Relaxed surfaces of Cu3Li (Pmmn)

Miller indices refer to the conventional cell with roughly a = 4.2 Å, b = 5.1 Å, c = 4.4 Å. A slab's termination, or an adsorbate's site, needn't be the most stable one. Unless it was free, the lattice is the bulk crystal's, which may come from another functional.

A (001) slab (18 Cu and 6 Li atoms), relaxed in r2SCAN:
24
Lattice="4.1786 0 0 0 5.0356 0 0 0 25.9458" pbc="T T F"
Li 1.045 1.259 6.7
Cu 1.045 3.777 7.292
Cu 3.134 2.534 7.838
Cu 3.134 5.019 7.838
Cu 1.045 0.035 9.291
Cu 1.045 2.482 9.291
Cu 3.134 1.259 9.986
Li 3.134 3.777 10.072
Li 1.045 1.259 11.498
Cu 1.045 3.777 11.52
Cu 3.134 0.009 12.25
Cu 3.134 2.509 12.25
Cu 1.045 2.526 13.696
Cu 1.045 5.027 13.696
Cu 3.134 1.259 14.426
Li 3.134 3.777 14.448
Li 1.045 1.259 15.873
Cu 1.045 3.777 15.959
Cu 3.134 2.553 16.654
Cu 3.134 5 16.654
Cu 1.045 0.016 18.108
Cu 1.045 2.502 18.108
Cu 3.134 1.259 18.654
Li 3.134 3.777 19.246

A (100) slab (18 Cu and 6 Li atoms), relaxed in r2SCAN:
24
Lattice="4.4209 0 0 0 5.0356 0 0 0 24.5864" pbc="T T F"
Li 3.711 1.259 6.599
Cu 1.487 2.559 7.182
Cu 3.706 3.777 7.192
Cu 1.487 4.994 7.182
Cu 0.771 1.259 9.148
Cu 2.976 0.026 9.157
Cu 2.976 2.491 9.157
Li 0.747 3.777 9.239
Cu 1.48 0.006 11.248
Cu 1.48 2.512 11.248
Cu 3.628 3.777 11.246
Li 3.704 1.259 11.267
Cu 0.793 1.259 13.341
Cu 2.941 2.524 13.338
Li 0.717 3.777 13.32
Cu 2.941 5.029 13.338
Li 3.674 1.259 15.347
Cu 1.445 2.544 15.429
Cu 3.65 3.777 15.439
Cu 1.445 5.009 15.429
Cu 2.934 0.041 17.404
Cu 0.715 1.259 17.395
Cu 2.934 2.476 17.404
Li 0.709 3.777 17.988

A (121) slab (36 Cu and 12 Li atoms), relaxed in r2SCAN:
48
Lattice="6.0831 0 0 -0.3425 7.8895 0 0 0 24.1617" pbc="T T F"
Li 5.678 2.777 6.723
Li -0.205 6.298 6.997
Cu 1.233 0.708 7.24
Cu 2.506 6.714 7.158
Cu 3.893 4.673 7.266
Cu 3.023 2.382 7.397
Cu 4.672 0.482 7.483
Cu 1.539 4.402 7.495
Cu 5.641 4.413 8.944
Cu 1.084 2.466 8.977
Cu 4.046 6.392 9.022
Li 2.757 0.485 9.084
Cu 0.15 0.121 9.31
Cu 4.689 2.137 9.298
Cu 1.415 6.078 9.294
Li 3.052 4.033 9.399
Cu 1.081 4.113 10.934
Cu 4.338 0.174 10.972
Cu 2.741 2.111 10.977
Li 5.573 6.075 10.958
Cu 2.997 5.754 11.214
Li 0.193 1.759 11.265
Cu 4.662 3.744 11.254
Cu 1.43 7.691 11.269
Cu 4.291 1.808 12.907
Li 2.677 3.792 12.897
Cu 1.098 5.75 12.893
Cu 5.614 7.687 12.948
Cu 1.789 1.439 13.227
Cu 0.13 3.441 13.185
Cu 4.616 5.378 13.19
Li 3.038 7.366 13.204
Li 5.902 1.519 14.763
Cu 4.264 3.414 14.863
Cu 2.72 5.431 14.852
Cu 1.113 7.363 14.867
Li 0.114 5.066 15.078
Cu 4.565 7.049 15.14
Cu 3.313 1.139 15.218
Cu 1.786 3.086 15.185
Cu 1.332 1.15 16.666
Cu 4.281 5.07 16.678
Cu 5.931 3.17 16.764
Cu 5.061 0.879 16.896
Cu 1.637 4.844 16.921
Cu 0.022 6.728 17.004
Li 2.733 7.143 17.164
Li 3.275 2.775 17.439

A (102) slab (36 Cu and 12 Li atoms), relaxed in r2SCAN:
48
Lattice="5.0356 0 0 0 9.4544 0 0 0 24.3263" pbc="T T F"
Li 1.259 8.82 6.812
Li 3.777 6.441 7.009
Cu 0.016 4.116 7.226
Cu 2.502 4.116 7.226
Cu 3.777 9.073 7.348
Cu 0.005 1.685 7.49
Cu 2.512 1.685 7.49
Cu 1.259 6.209 7.585
Cu 0.004 7.802 9.006
Cu 2.514 7.802 9.006
Li 1.259 3.103 9.15
Cu 3.777 3.146 9.082
Cu 1.259 0.527 9.358
Cu 2.546 5.319 9.418
Cu 5.007 5.319 9.418
Li 3.777 0.62 9.464
Cu 0 2.073 11.037
Cu 2.517 2.073 11.037
Li 1.259 6.796 11.045
Cu 3.777 6.85 10.98
Cu 0.012 8.991 11.318
Cu 2.506 8.991 11.318
Cu 1.259 4.271 11.378
Li 3.777 4.286 11.367
Cu 3.777 1.049 12.949
Li 1.259 1.034 12.96
Cu 2.53 5.783 13.008
Cu 5.024 5.783 13.008
Cu 0 3.247 13.289
Cu 2.518 3.247 13.289
Cu 1.259 7.925 13.347
Li 3.777 7.978 13.281
Cu 0.028 0.001 14.908
Cu 2.489 0.001 14.908
Li 1.259 4.7 14.863
Cu 3.777 4.793 14.968
Cu 1.259 2.174 15.244
Li 3.777 2.217 15.177
Cu 2.522 6.972 15.32
Cu 5.031 6.972 15.32
Cu 3.777 8.566 16.742
Cu 2.523 3.635 16.836
Cu 5.03 3.635 16.836
Cu 1.259 5.701 16.979
Cu 2.533 1.204 17.1
Cu 5.02 1.204 17.1
Li 1.259 8.333 17.318
Li 3.777 5.955 17.515
